Relaxed point defects in Ba3In2O5Cl2 (I4/mmm)

Each is one defect in a periodic cell, named by the atoms that it adds and removes. Nearby atoms may have rearranged, and its site needn't be the most stable one. Unless it was free, the lattice is the bulk crystal's, which may come from another functional.

One O vacancy (Ba15Cl10In10O24, charge +2), loosely relaxed in r2SCAN:
59
Lattice="4.2547 8.5094 0 8.5094 -4.2547 0 -2.1274 -2.1274 -12.5583" pbc="T T T"
O 2.127 -2.132 -12.554
O 6.31 -6.167 -12.548
O 6.447 -2.367 -12.546
In 6.417 -1.906 -10.553
In 10.6 1.902 -10.55
In 2.131 -2.129 -10.501
In 2.106 2.035 -10.506
In 6.406 2.216 -10.508
O 8.405 -2.382 -10.157
O 4.404 -2.279 -10.191
O -0.15 -1.981 -10.197
O 6.517 0.126 -10.205
O 4.256 2.128 -10.231
O 8.616 2.387 -10.16
O 1.99 4.125 -10.206
O 2.193 -0.074 -10.105
O 6.317 4.324 -10.101
Ba 4.298 0.016 -8.474
Ba 4.209 4.239 -8.473
Ba 8.511 -0.001 -8.424
Ba 0.09 -0.044 -8.346
Ba 8.421 4.29 -8.339
Cl 6.405 -2.186 -7.447
Cl 2.131 -2.131 -7.361
Cl 2.132 2.113 -7.397
Cl 6.374 2.144 -7.39
Cl 10.613 2.182 -7.445
Cl 4.261 -0.007 -5.172
Cl 8.506 0.02 -5.184
Cl 0.005 -0.024 -5.135
Cl 8.5 4.24 -5.103
Cl 4.268 4.269 -5.14
Ba 6.384 -2.127 -4.098
Ba 2.132 2.128 -4.097
Ba 6.38 2.119 -4.064
Ba 10.638 2.121 -4.085
Ba 6.384 6.387 -4.053
O 8.509 -2.127 -2.455
O 4.254 -2.124 -2.357
O 4.262 2.122 -2.361
O 10.642 4.214 -2.363
O 2.122 4.288 -2.368
O 2.128 -0.006 -2.324
O 6.385 0.004 -2.339
O 6.382 4.251 -2.284
O 8.508 2.114 -2.227
O 4.259 6.39 -2.224
In 0.004 0.027 -2.084
In 4.258 -0.001 -2.092
In 8.505 -0.029 -2.081
In 4.239 4.246 -2.096
In 8.525 4.259 -2.097
Ba 10.641 2.128 -0.244
Ba 6.346 -2.098 -0.115
Ba 2.163 2.091 -0.117
Ba 6.334 2.204 -0.146
Ba 6.433 6.312 -0.144
O 4.23 4.123 -0.007
O 8.538 4.376 -0.009

One Cl vacancy (Ba15Cl9In10O25, charge +1), relaxed in r2SCAN:
59
Lattice="4.2547 8.5094 0 8.5094 -4.2547 0 -2.1274 -2.1274 -12.5583" pbc="T T T"
O 2.167 2.202 -12.551
O 6.423 2.155 -12.55
O 6.373 -2.272 -12.548
Ba 4.265 -0.013 -12.484
In 6.373 -2.174 -10.482
In 2.1 -2.129 -10.495
In 2.143 2.149 -10.484
In 6.398 2.128 -10.483
In 10.641 2.135 -10.526
O 6.383 -0.021 -10.273
O 4.24 -2.122 -10.233
O 8.514 -2.123 -10.234
O 2.137 0.007 -10.245
O 4.269 2.115 -10.202
O 6.38 4.255 -10.196
O -0.02 -2.124 -10.072
O 8.527 2.115 -10.106
O 2.13 4.281 -10.087
O 6.375 -4.287 -10.027
Ba 4.208 -4.223 -8.502
Ba 0.046 0.038 -8.512
Ba 4.256 -0.007 -8.5
Ba 8.47 -0.04 -8.523
Ba 4.294 4.221 -8.503
Cl 2.12 -2.119 -7.385
Cl 6.375 -2.134 -7.399
Cl 2.131 2.145 -7.397
Cl 6.395 2.112 -7.389
Cl -0.063 -0.074 -5.251
Cl 4.266 0.01 -5.169
Cl 8.566 0.066 -5.237
Cl 8.577 4.179 -5.223
Cl 4.206 4.304 -5.219
Ba 6.385 -2.127 -4.097
Ba 2.119 2.126 -4.096
Ba 6.381 2.134 -4.054
Ba 6.402 6.372 -4.095
Ba 10.644 2.112 -3.963
O 8.508 -2.132 -2.445
O 2.129 -0.001 -2.413
O 6.375 -0.011 -2.355
O 6.399 4.263 -2.379
O 10.643 4.256 -2.353
O 4.281 6.384 -2.364
O 4.263 -2.131 -2.344
O 4.239 2.141 -2.349
O 8.52 2.109 -2.286
O 2.13 4.247 -2.284
In 0.011 0.005 -2.086
In 4.249 0.008 -2.092
In 8.495 -0.023 -2.062
In 8.514 4.248 -2.065
In 4.275 4.259 -2.066
Ba 6.335 -2.114 -0.076
Ba 2.169 2.154 -0.074
Ba 6.402 6.369 -0.077
O 0.046 0.043 -0.013
O 4.185 -0.019 -0.009
Ba 10.603 2.09 -0.009

One Cl vacancy (Ba15Cl9In10O25, charge -1), loosely relaxed in r2SCAN:
59
Lattice="4.2547 8.5094 0 8.5094 -4.2547 0 -2.1274 -2.1274 -12.5583" pbc="T T T"
O 6.393 -6.313 -12.411
Ba 4.33 -4.311 -12.423
Ba -0.066 -0.05 -12.402
Ba 8.602 0.086 -12.432
Ba 4.188 4.334 -12.446
In 2.202 -2.12 -10.515
In 6.378 -2.066 -10.51
In 2.155 2.045 -10.522
In 6.301 2.129 -10.521
O 2.13 4.13 -10.463
O 0.123 -2.124 -10.367
O 8.385 2.117 -10.41
O 6.388 -4.136 -10.302
O 8.522 -2.133 -10.267
O 6.391 0.005 -10.17
In 10.64 2.127 -10.152
O 6.393 4.259 -10.191
O 4.268 -2.129 -10.102
O 2.117 -0.016 -10.083
O 4.246 2.132 -10.059
Ba 8.534 0.002 -8.585
Ba 4.249 4.282 -8.552
Ba 4.275 -4.271 -8.544
Ba -0.019 -0.016 -8.537
Ba 4.255 -0.009 -8.452
Cl 2.097 2.15 -7.357
Cl 6.413 2.136 -7.387
Cl 2.109 -2.157 -7.328
Cl 6.431 -2.129 -7.348
Cl -0.042 -0.057 -5.198
Cl 4.242 -0.028 -5.186
Cl 8.597 0.05 -5.235
Cl 8.589 4.229 -5.227
Cl 4.168 4.318 -5.229
Ba 6.415 -2.127 -4.057
Ba 2.116 2.096 -4.053
Ba 6.384 2.134 -4.148
Ba 6.36 6.381 -4.046
Ba 10.646 2.151 -3.95
O 4.263 -2.124 -2.469
O 6.41 0.029 -2.48
O 4.277 2.099 -2.496
O 6.36 4.235 -2.504
O 8.519 -2.136 -2.37
O 8.488 2.151 -2.38
O 2.131 4.247 -2.381
O 2.124 -0.024 -2.297
O 10.636 4.262 -2.236
O 4.242 6.379 -2.205
In 4.274 -0.013 -2.094
In 8.521 0.002 -2.082
In 4.251 4.215 -2.068
In 8.483 4.288 -2.069
In 0.01 0.018 -1.935
Ba 6.404 2.099 -0.186
O 4.443 0.025 -0.039
O 8.412 0.017 -0.03
O 4.357 3.977 -0.031
O 8.238 4.289 -0.031

One Ba vacancy (Ba14Cl10In10O25, charge -2), loosely relaxed in r2SCAN:
59
Lattice="4.2547 8.5094 0 8.5094 -4.2547 0 -2.1274 -2.1274 -12.5583" pbc="T T T"
Ba 4.22 4.276 -12.547
In 2.128 -2.124 -10.492
In 6.411 -2.123 -10.539
In 2.118 2.149 -10.535
In 6.388 2.107 -10.533
In 10.612 2.127 -10.534
O 8.521 -2.203 -10.171
O 0 -2.136 -10.178
O 4.258 -2.121 -10.19
O 2.124 -0.001 -10.168
O 6.303 -0.01 -10.186
O 8.498 2.206 -10.175
O 2.208 4.267 -10.185
O 6.386 4.257 -10.171
O 6.377 -4.253 -10.094
O 4.253 2.13 -10.117
Ba 8.513 0.003 -8.63
Ba 4.269 -4.242 -8.489
Ba -0.014 -0.019 -8.495
Ba 4.237 0.015 -8.506
Ba 4.265 4.243 -8.493
Cl 2.132 -2.127 -7.369
Cl 6.403 -2.091 -7.382
Cl 2.097 2.144 -7.378
Cl 6.401 2.109 -7.383
Cl 10.617 2.097 -7.359
Cl -0.017 -0.035 -5.19
Cl 4.256 0.002 -5.205
Cl 8.53 0.024 -5.209
Cl 8.54 4.239 -5.189
Cl 4.235 4.269 -5.189
Ba 6.4 -2.112 -4.077
Ba 2.114 2.113 -4.081
Ba 6.376 2.137 -4.076
Ba 6.401 6.371 -4.064
Ba 10.635 2.126 -3.939
O 8.514 -2.126 -2.471
O 6.386 4.251 -2.458
O 4.265 -2.125 -2.4
O 2.126 -0.001 -2.386
O 6.385 0.006 -2.385
O 4.249 2.128 -2.402
O 8.432 2.117 -2.387
O 2.142 4.174 -2.391
O 10.627 4.331 -2.395
O 4.335 6.393 -2.389
In 4.256 0.002 -2.08
In -0.026 -0.005 -2.029
In 8.536 0.007 -2.035
In 8.519 4.234 -2.032
In 4.253 4.279 -2.032
Ba 6.381 -2.145 -0.006
O 8.338 -0.298 -0.008
O 4.251 -0.016 -0.007
O 0.187 0.294 -0.003
Ba 6.421 2.118 -0.002
Ba 2.126 2.159 -0.024
O 4.53 4.039 -0.004
O 8.229 4.465 -0.004

One In vacancy (Ba15Cl10In9O25, charge -3), loosely relaxed in r2SCAN:
59
Lattice="4.2547 8.5094 0 8.5094 -4.2547 0 -2.1274 -2.1274 -12.5583" pbc="T T T"
Ba 4.457 -4.48 -12.268
Ba -0.222 -0.201 -12.265
Ba 8.733 0.206 -12.272
Ba 4.053 4.475 -12.268
In 2.188 -2.107 -10.502
In 6.363 -2.067 -10.501
In 2.148 2.062 -10.502
In 6.318 2.108 -10.499
O 8.511 -2.128 -10.357
O 6.378 4.257 -10.355
O 2.151 4.112 -10.253
O 6.36 -4.114 -10.239
O 0.139 -2.101 -10.243
O 8.367 2.105 -10.247
O 4.222 -2.119 -10.102
O 2.133 0.029 -10.093
O 6.375 -0.032 -10.101
O 4.285 2.116 -10.096
Ba 4.333 -4.35 -8.601
Ba -0.1 -0.076 -8.593
Ba 8.614 0.075 -8.603
Ba 4.172 4.355 -8.6
Ba 4.251 -0.005 -8.45
Cl 6.371 2.179 -7.368
Cl 2.129 -2.177 -7.339
Cl 6.437 -2.113 -7.338
Cl 2.078 2.111 -7.338
Cl 10.631 2.136 -7.235
Cl -0.001 -0.013 -5.15
Cl 4.245 -0.016 -5.187
Cl 8.53 0 -5.213
Cl 4.232 4.269 -5.211
Cl 8.538 4.267 -5.212
Ba 6.387 2.131 -4.13
Ba 6.385 -2.114 -4.029
Ba 2.138 2.133 -4.031
Ba 10.626 2.123 -4.007
Ba 6.386 6.364 -4.029
O 6.372 0.044 -2.465
O 4.3 2.138 -2.473
O 8.466 2.117 -2.456
O 6.396 4.21 -2.466
O 4.258 -2.126 -2.385
O 8.512 -2.113 -2.424
O 2.145 -0.001 -2.421
O 2.128 4.251 -2.37
O 10.626 4.258 -2.404
O 4.261 6.363 -2.405
In 0.007 0 -2.099
In 4.263 -0.002 -2.056
In 8.512 0.005 -2.055
In 4.254 4.242 -2.053
In 8.504 4.262 -2.053
O 0.005 0.002 -0.057
Ba 6.388 2.125 -0.144
O 8.278 -0.021 -0.017
O 4.243 0.231 -0.019
O 8.519 4.029 -0.016
O 4.493 4.251 -0.018

One interstitial O atom (Ba15Cl10In10O26, charge -2), loosely relaxed in r2SCAN:
61
Lattice="4.2547 8.5094 0 8.5094 -4.2547 0 -2.1274 -2.1274 -12.5583" pbc="T T T"
Ba 0.042 -0.04 -12.528
Ba 4.146 0.027 -12.473
Ba 8.538 0.03 -12.537
O 6.326 2.001 -12.548
Ba 4.209 4.199 -12.48
O 8.345 -2.119 -11.015
In 6.301 -2.142 -10.595
In 2.1 -2.168 -10.508
In 1.995 2.126 -10.504
In 6.352 2.082 -10.46
In 10.612 2.21 -10.509
O 2.102 4.364 -10.51
O 2.108 -0.076 -10.384
O -0.026 -2.128 -10.27
O 6.32 4.228 -10.271
O 6.334 -0.039 -10.151
O 4.241 2.113 -10.223
O 8.474 2.173 -10.248
O 6.384 -4.218 -10.053
O 4.199 -2.163 -10.099
O 1.391 2.158 -8.567
Ba 4.118 4.193 -8.597
Ba 4.233 -4.25 -8.491
Ba 8.538 -0.054 -8.537
Ba 4.153 0.047 -8.519
Ba 0.056 0.066 -8.5
Cl 2.031 -2.18 -7.371
Cl 6.375 -2.111 -7.388
Cl 6.451 2.142 -7.443
Cl 10.617 2.107 -7.368
Cl 3.252 2.175 -6.569
Cl 8.522 -0.002 -5.185
Cl 8.459 4.25 -5.165
Cl 0.015 -0.02 -5.139
Cl 4.265 -0.245 -5.018
Cl 4.253 4.482 -4.88
Ba 6.382 -2.182 -4.085
Ba 6.275 2.12 -4.143
Ba 10.574 2.145 -4.001
Ba 6.37 6.406 -3.964
Ba 2.099 2.163 -3.908
O 6.317 -0.009 -2.571
O 8.443 -2.107 -2.418
O 8.431 2.111 -2.45
O 6.356 4.247 -2.413
O 4.244 -2.175 -2.25
O 2.105 -0.001 -2.299
O 4.215 2.134 -2.316
O 10.591 4.235 -2.348
O 2.063 4.3 -2.167
O 4.213 6.43 -2.166
In 4.253 -0.022 -2.089
In 8.45 4.209 -2.055
In -0.033 0.039 -2.036
In 8.402 0.013 -2.05
In 4.236 4.272 -2.045
O 7.935 -0.038 -0.055
O 8.448 -3.919 -0.006
Ba 6.254 -2.163 -0.008
O 4.288 -0.029 -0.031
O 4.498 4.25 -0.002

One interstitial Cl atom (Ba15Cl11In10O25, charge +1), loosely relaxed in r2SCAN:
61
Lattice="4.2547 8.5094 0 8.5094 -4.2547 0 -2.1274 -2.1274 -12.5583" pbc="T T T"
O 1.84 -2.117 -12.52
In 10.615 2.127 -10.662
In 6.418 -2.163 -10.554
In 2.216 2.124 -10.59
In 6.413 2.081 -10.568
In 2.164 -2.132 -10.479
O 2.23 4.25 -10.359
O 4.283 -2.145 -10.325
O 8.593 -2.1 -10.347
O 8.534 2.123 -10.308
O 6.407 4.244 -10.277
O 6.463 -4.258 -10.23
O 2.141 -0.032 -10.196
O 6.446 -0.044 -10.245
O 4.311 2.017 -10.186
O -0.072 -2.132 -9.733
Ba 4.312 -4.232 -8.585
Ba 8.567 -0.045 -8.634
Ba 4.315 -0.067 -8.51
Ba 0.184 0.268 -8.485
Ba 4.482 3.98 -8.478
Cl 2.952 6.357 -8.199
Cl 2.197 -2.162 -7.454
Cl 6.42 -2.127 -7.422
Cl 6.509 2.005 -7.394
Cl 2.217 2.21 -7.356
Cl 9.774 2.074 -6.724
Cl -0.079 -0.031 -5.224
Cl 4.278 -0.021 -5.219
Cl 4.22 4.294 -5.203
Cl 8.435 -0.091 -4.989
Cl 8.477 4.322 -5.031
Ba 2.127 2.12 -4.111
Ba 6.362 2.116 -4.088
Ba 6.358 6.399 -4.138
Ba 6.345 -2.148 -4.037
Ba 10.664 2.12 -3.862
O 2.129 -0.012 -2.552
O 6.379 4.267 -2.466
O 8.486 -2.137 -2.379
O 4.244 2.107 -2.434
O 8.49 2.105 -2.353
O 4.262 -2.126 -2.258
O 2.149 4.235 -2.277
O 4.282 6.378 -2.267
O 6.331 -0.025 -2.213
O 10.655 4.254 -2.204
In 0.041 0.01 -2.093
In 4.2 0.012 -2.059
In 8.486 -0.027 -2.12
In 4.287 4.224 -2.115
In 8.481 4.246 -2.118
Ba 6.38 6.324 -0.157
Ba 6.328 -2.094 -0.143
O 0.41 0.08 -0.06
Ba 10.564 2.056 -0.065
Ba 2.16 2.221 -0.101
O 4.44 4.091 -0.062
O 8.575 0.025 -0.05
Ba 6.433 2.093 -0.042
O 8.434 4.137 -0.049

One interstitial Cl atom (Ba15Cl11In10O25, charge -1), loosely relaxed in r2SCAN:
61
Lattice="4.2547 8.5094 0 8.5094 -4.2547 0 -2.1274 -2.1274 -12.5583" pbc="T T T"
Ba 4.23 4.234 -12.552
Ba 8.506 -0.027 -12.526
O 1.948 2.11 -12.517
In 6.393 -2.175 -10.496
In 2.112 -2.143 -10.532
O 4.244 -2.119 -10.493
In 2.125 2.131 -10.458
In 6.397 2.147 -10.53
In 10.637 2.138 -10.507
O 6.404 -0.001 -10.371
O 4.277 2.127 -10.441
O 2.108 -0.023 -10.273
O 2.138 4.275 -10.267
O -0.01 -2.114 -10.194
O 8.508 2.102 -10.22
O 6.363 -4.278 -10.134
O 8.508 -2.131 -10.09
O 6.388 4.266 -10.127
Ba 4.271 -0.011 -8.688
Ba 8.515 -0.021 -8.508
Ba 8.459 4.177 -8.515
Ba 4.308 4.328 -8.525
Ba -0.005 0.009 -8.445
Cl 5.987 -2.13 -7.657
Cl 2.53 2.116 -7.699
Cl 2.192 -2.096 -7.418
Cl 6.337 2.072 -7.418
Cl 10.613 2.088 -7.366
Cl 8.536 -2.065 -6.291
Cl 4.251 4.258 -5.153
Cl 4.286 0.029 -5.149
Cl 8.496 4.201 -5.137
Cl 0.017 -0.399 -4.987
Cl 8.414 0.397 -4.833
Ba 6.413 -2.12 -4.105
Ba 2.103 2.12 -4.094
Ba 10.64 2.138 -3.953
Ba 6.417 6.32 -4.025
Ba 6.295 2.209 -3.938
O 4.275 -2.126 -2.443
O 8.494 -2.122 -2.446
O 2.126 0.003 -2.418
O 2.131 4.239 -2.411
O 10.65 4.272 -2.369
O 4.241 2.124 -2.254
O 6.367 0.021 -2.195
O 6.369 4.264 -2.23
O 4.272 6.37 -2.183
In 0.013 0.002 -2.094
In 4.232 -0.021 -2.076
In 8.516 0.001 -2.074
O 8.496 2.167 -2.086
In 4.219 4.259 -2.013
In 8.536 4.285 -2.043
O 8.51 -4.129 -0.018
Ba 6.415 -2.105 -0.039
O 4.058 -0.122 -0.024
O 8.707 -0.135 -0.005
Ba 2.149 2.103 0
Ba 6.397 2.116 -0.02
O 8.619 4.518 -0.006

One interstitial Ba atom (Ba16Cl10In10O25, charge +2), loosely relaxed in r2SCAN:
61
Lattice="4.2547 8.5094 0 8.5094 -4.2547 0 -2.1274 -2.1274 -12.5583" pbc="T T T"
O 6.697 -2.225 -12.537
O 1.805 2.177 -12.528
In 2.202 -2.172 -10.597
In 10.646 2.141 -10.643
In 6.301 2.166 -10.606
In 6.478 -2.156 -10.488
In 2.037 2.149 -10.487
O 0.022 -2.21 -10.416
O 4.329 -2.158 -10.371
O 6.429 0.011 -10.366
O 4.179 2.146 -10.358
O 8.489 2.222 -10.448
O 2.083 -0.02 -10.348
O 2.066 4.289 -10.275
O 6.443 -4.273 -10.174
O 6.386 4.251 -10.216
O 8.514 -2.124 -9.505
Ba 8.485 0.383 -8.777
Ba 0.046 -0.37 -8.725
Ba 4.265 -0.011 -8.723
Ba 8.473 4.201 -8.581
Ba 4.29 4.285 -8.593
Cl 6.308 2.122 -7.451
Cl 2.208 -2.15 -7.444
Cl 10.638 2.116 -7.381
Cl 2.696 2.079 -7.264
Cl 5.764 -2.119 -7.208
Ba 8.488 -2.1 -6.732
Cl 0.028 -0.196 -5.136
Cl 8.455 0.228 -5.109
Cl 8.475 4.182 -5.097
Cl 4.286 4.3 -5.141
Cl 4.284 0.016 -5.037
Ba 10.635 2.124 -4.052
Ba 6.403 6.337 -4.055
Ba 2.269 2.15 -3.956
Ba 6.336 2.171 -4.003
Ba 6.278 -2.129 -3.916
O 8.532 -2.117 -2.539
O 4.238 -2.148 -2.385
O 2.143 0.016 -2.37
O 10.634 4.238 -2.365
O 2.134 4.276 -2.449
O 6.413 -0.01 -2.25
O 8.491 2.105 -2.255
O 6.342 4.248 -2.254
O 4.269 6.409 -2.322
O 4.255 2.142 -2.244
In 0.016 0.021 -2.141
In 4.268 -0.018 -2.112
In 8.487 4.236 -2.118
In 8.54 -0.029 -2.04
In 4.23 4.299 -2.026
Ba 10.606 2.196 -0.188
O 8.503 -4.095 -0.102
O 4.25 -0.111 -0.068
Ba 2.181 2.052 -0.133
Ba 6.375 2.122 -0.093
O 8.485 4.369 -0.075
Ba 6.403 6.404 -0.09
Ba 6.37 -2.156 -0.024

One interstitial In atom (Ba15Cl10In11O25, charge +3), loosely relaxed in r2SCAN:
61
Lattice="4.2547 8.5094 0 8.5094 -4.2547 0 -2.1274 -2.1274 -12.5583" pbc="T T T"
O 2.279 -2.162 -12.474
Ba 0.084 -0.03 -12.454
Ba 4.232 -0.021 -12.502
O 6.095 2.133 -12.516
Ba 4.289 4.314 -12.48
Ba 4.171 -4.313 -12.371
In 6.383 -2.182 -10.607
In 10.636 2.153 -10.55
In 6.314 2.115 -10.464
In 2.145 2.157 -10.52
In 2.17 -2.149 -10.417
O 8.477 2.115 -10.384
O 0.017 -2.12 -10.325
O 8.513 -2.145 -10.255
O 6.359 -0.056 -10.336
O 2.152 0.017 -10.277
O 6.376 4.237 -10.187
O 2.136 4.296 -10.227
O 6.359 -4.264 -10.114
O 4.301 -2.155 -10.119
O 4.206 2.124 -10.023
Ba 8.496 0.075 -8.703
Ba 0.007 -0.082 -8.647
Ba 4.27 -0.029 -8.51
Ba 8.498 4.208 -8.469
Ba 4.255 4.288 -8.473
Cl 6.36 2.091 -7.454
Cl 10.625 2.116 -7.45
Cl 2.153 -2.12 -7.448
Cl 6.594 -2.127 -7.125
Cl 1.927 2.131 -7.129
In 8.516 -2.117 -5.526
Cl -0.025 -0.288 -5.418
Cl 8.53 0.302 -5.427
Cl 4.258 -0.002 -5.263
Cl 8.458 4.172 -5.208
Cl 4.293 4.333 -5.206
Ba 6.382 2.136 -4.067
Ba 6.381 6.387 -4.07
Ba 10.621 2.137 -4.021
Ba 5.919 -2.177 -3.893
Ba 2.606 2.149 -3.877
O 8.52 -2.142 -3.412
O 6.37 4.256 -2.499
O 6.398 -0.081 -2.439
O 4.237 6.464 -2.43
O 2.14 0.134 -2.294
O 8.52 2.085 -2.306
O 2.142 4.215 -2.347
O 10.598 4.315 -2.252
O 4.096 -2.119 -2.2
In 8.505 -0.051 -2.141
In 0.004 0.06 -2.133
O 4.395 2.144 -2.126
In 8.423 4.207 -1.984
In 4.317 4.341 -2.027
In 4.285 -0.002 -1.932
O 8.53 -3.991 -0.083
O 8.48 -0.398 -0.113
Ba 10.67 2.153 -0.046
O 4.311 4.504 -0.001

One interstitial In atom (Ba15Cl10In11O25, charge +1), relaxed in r2SCAN:
61
Lattice="4.2547 8.5094 0 8.5094 -4.2547 0 -2.1274 -2.1274 -12.5583" pbc="T T T"
O 2.079 -2.225 -12.552
Ba 4.231 -4.263 -12.476
O 1.936 2.155 -12.532
In 2.152 -2.153 -10.501
In 6.415 -2.17 -10.506
In 2.106 2.141 -10.484
In 6.356 2.141 -10.516
In 10.64 2.141 -10.544
O 0.007 -2.142 -10.263
O 4.28 -2.146 -10.317
O 2.121 -0.019 -10.268
O 6.391 -0.008 -10.328
O 4.234 2.135 -10.292
O 8.496 2.149 -10.286
O 2.121 4.287 -10.255
O 6.39 4.252 -10.161
O 6.374 -4.277 -10.11
O 8.514 -2.136 -9.985
Ba 8.5 0.131 -8.668
Ba 0.01 -0.136 -8.604
Ba 4.262 -0.018 -8.607
Ba 8.473 4.205 -8.488
Ba 4.295 4.3 -8.519
Cl 2.45 2.141 -7.471
Cl 2.173 -2.121 -7.4
Cl 6.064 -2.148 -7.419
Cl 6.341 2.096 -7.421
Cl 10.633 2.098 -7.374
In 8.511 -2.075 -6.297
Cl 4.267 0.006 -5.153
Cl 4.269 4.286 -5.168
Cl 0.025 -0.278 -5.132
Cl 8.447 0.33 -5.104
Cl 8.49 4.209 -5.14
Ba 2.266 2.127 -3.953
Ba 10.633 2.133 -4.012
Ba 6.333 2.168 -3.999
Ba 6.413 6.351 -4.043
Ba 6.258 -2.134 -3.942
O 8.518 -2.124 -2.596
O 4.224 -2.138 -2.364
O 2.141 0.016 -2.353
O 2.137 4.266 -2.421
O 6.381 -0.009 -2.285
O 10.624 4.245 -2.333
O 6.356 4.252 -2.292
O 4.268 6.411 -2.28
O 4.269 2.13 -2.248
O 8.486 2.118 -2.21
In 0.008 0.032 -2.087
In 8.517 -0.033 -2.063
In 4.255 -0.018 -2.04
In 8.494 4.245 -2.049
In 4.242 4.291 -2.023
Ba 10.619 2.131 -0.087
O 8.503 -4.047 -0.035
O 8.696 -0.166 -0.005
Ba 2.186 2.091 0
Ba 6.384 2.125 -0.011
O 8.479 4.399 -0.004
Ba 6.393 6.376 -0.004

O in place of one Cl atom (Ba15Cl9In10O26, charge -1), loosely relaxed in r2SCAN:
60
Lattice="4.2547 8.5094 0 8.5094 -4.2547 0 -2.1274 -2.1274 -12.5583" pbc="T T T"
O 6.375 -1.942 -12.551
O 2.138 1.945 -12.551
O 6.207 2.123 -12.552
O 2.131 6.377 -12.49
Ba 4.311 -4.289 -12.433
Ba -0.031 -0.058 -12.426
Ba 8.541 0.053 -12.427
Ba 4.195 4.284 -12.428
In 2.186 -2.146 -10.473
In 6.399 -2.071 -10.467
In 2.114 2.064 -10.465
In 6.325 2.14 -10.466
O 6.399 -4.186 -10.409
O 0.07 -2.146 -10.407
O 8.441 2.145 -10.405
In 10.636 2.127 -10.363
O 2.112 4.181 -10.4
O 8.511 -2.133 -10.162
O 6.381 4.253 -10.162
O 4.286 -2.151 -10.107
O 2.107 -0.036 -10.111
O 6.405 0.028 -10.106
O 4.225 2.145 -10.111
Ba -0.114 -0.128 -8.504
Ba 4.255 -0.007 -8.454
Ba 8.627 0.118 -8.505
Ba 8.628 4.135 -8.502
Ba 4.135 4.37 -8.502
O 10.64 2.132 -8.249
Cl 2.119 -2.171 -7.369
Cl 6.436 -2.135 -7.37
Cl 2.08 2.115 -7.371
Cl 6.383 2.168 -7.392
Cl -0.021 -0.038 -5.154
Cl 4.243 -0.025 -5.153
Cl 8.558 0.026 -5.19
Cl 8.57 4.245 -5.193
Cl 4.197 4.292 -5.189
Ba 6.382 2.135 -4.108
Ba 6.408 -2.124 -4.031
Ba 2.123 2.11 -4.029
Ba 10.636 2.139 -4
Ba 6.372 6.367 -4.031
O 4.263 -2.133 -2.409
O 6.409 0.02 -2.417
O 4.269 2.104 -2.416
O 8.496 2.151 -2.408
O 6.363 4.234 -2.416
O 2.127 4.253 -2.388
O 8.52 -2.124 -2.297
O 2.133 -0.015 -2.296
O 10.639 4.26 -2.286
O 4.248 6.371 -2.288
In 4.275 -0.015 -2.058
In 0.004 -0.005 -1.993
In 8.523 0.019 -2.048
In 4.244 4.232 -2.048
In 8.496 4.267 -2.05
Ba 6.386 2.125 -0.062
O 4.438 0.001 -0.001

Cl in place of one O atom (Ba15Cl11In10O24, charge +1), relaxed in r2SCAN:
60
Lattice="4.2547 8.5094 0 8.5094 -4.2547 0 -2.1274 -2.1274 -12.5583" pbc="T T T"
Ba 8.35 -0.152 -12.548
In 6.356 -2.179 -10.476
In 2.078 -2.104 -10.477
In 6.435 2.105 -10.474
In 2.154 2.18 -10.477
O 4.217 -2.127 -10.265
O 8.51 -2.125 -10.278
O 2.126 0.04 -10.269
O 6.387 -0.039 -10.271
O 4.295 2.131 -10.266
O 6.383 4.255 -10.274
In 10.636 2.125 -10.06
O 6.355 -4.264 -10.032
O -0.007 -2.107 -10.04
O 8.517 2.105 -10.031
O 2.148 4.261 -10.03
Ba 4.259 0.003 -8.544
Ba 0.038 0.062 -8.472
Ba 4.189 -4.22 -8.447
Ba 8.468 -0.058 -8.448
Ba 4.323 4.217 -8.45
Cl 2.131 -2.078 -7.392
Cl 6.342 -2.13 -7.392
Cl 2.16 2.129 -7.391
Cl 6.378 2.087 -7.378
Cl 10.645 2.125 -7.356
Cl 0.001 0.003 -5.206
Cl 4.262 0.04 -5.186
Cl 8.483 -0.001 -5.172
Cl 8.511 4.209 -5.17
Cl 4.302 4.258 -5.171
Ba 6.321 -2.088 -4.113
Ba 10.603 2.065 -4.091
Ba 2.175 2.189 -4.114
Ba 6.453 6.347 -4.113
Ba 6.386 2.126 -4.02
O 8.495 -2.133 -2.535
In 0.006 0.003 -2.502
O 2.125 0.025 -2.528
O 10.649 4.236 -2.53
O 4.287 6.391 -2.531
O 4.259 -2.126 -2.29
O 6.349 -0.001 -2.297
O 8.516 2.089 -2.287
O 4.258 2.166 -2.294
O 2.133 4.253 -2.284
O 6.427 4.254 -2.293
In 8.49 -0.052 -2.086
In 4.209 0.024 -2.089
In 8.566 4.234 -2.084
In 4.286 4.307 -2.086
Cl 8.508 -4.254 -0.003
Ba 6.233 -1.967 -0.002
O 8.493 -0.126 -0.002
O 4.141 0.016 -0.004
Ba 6.384 2.129 -0.006
Ba 2.291 2.276 -0.011
O 8.636 4.245 0
O 4.277 4.375 -0.002
Ba 6.536 6.226 -0.001
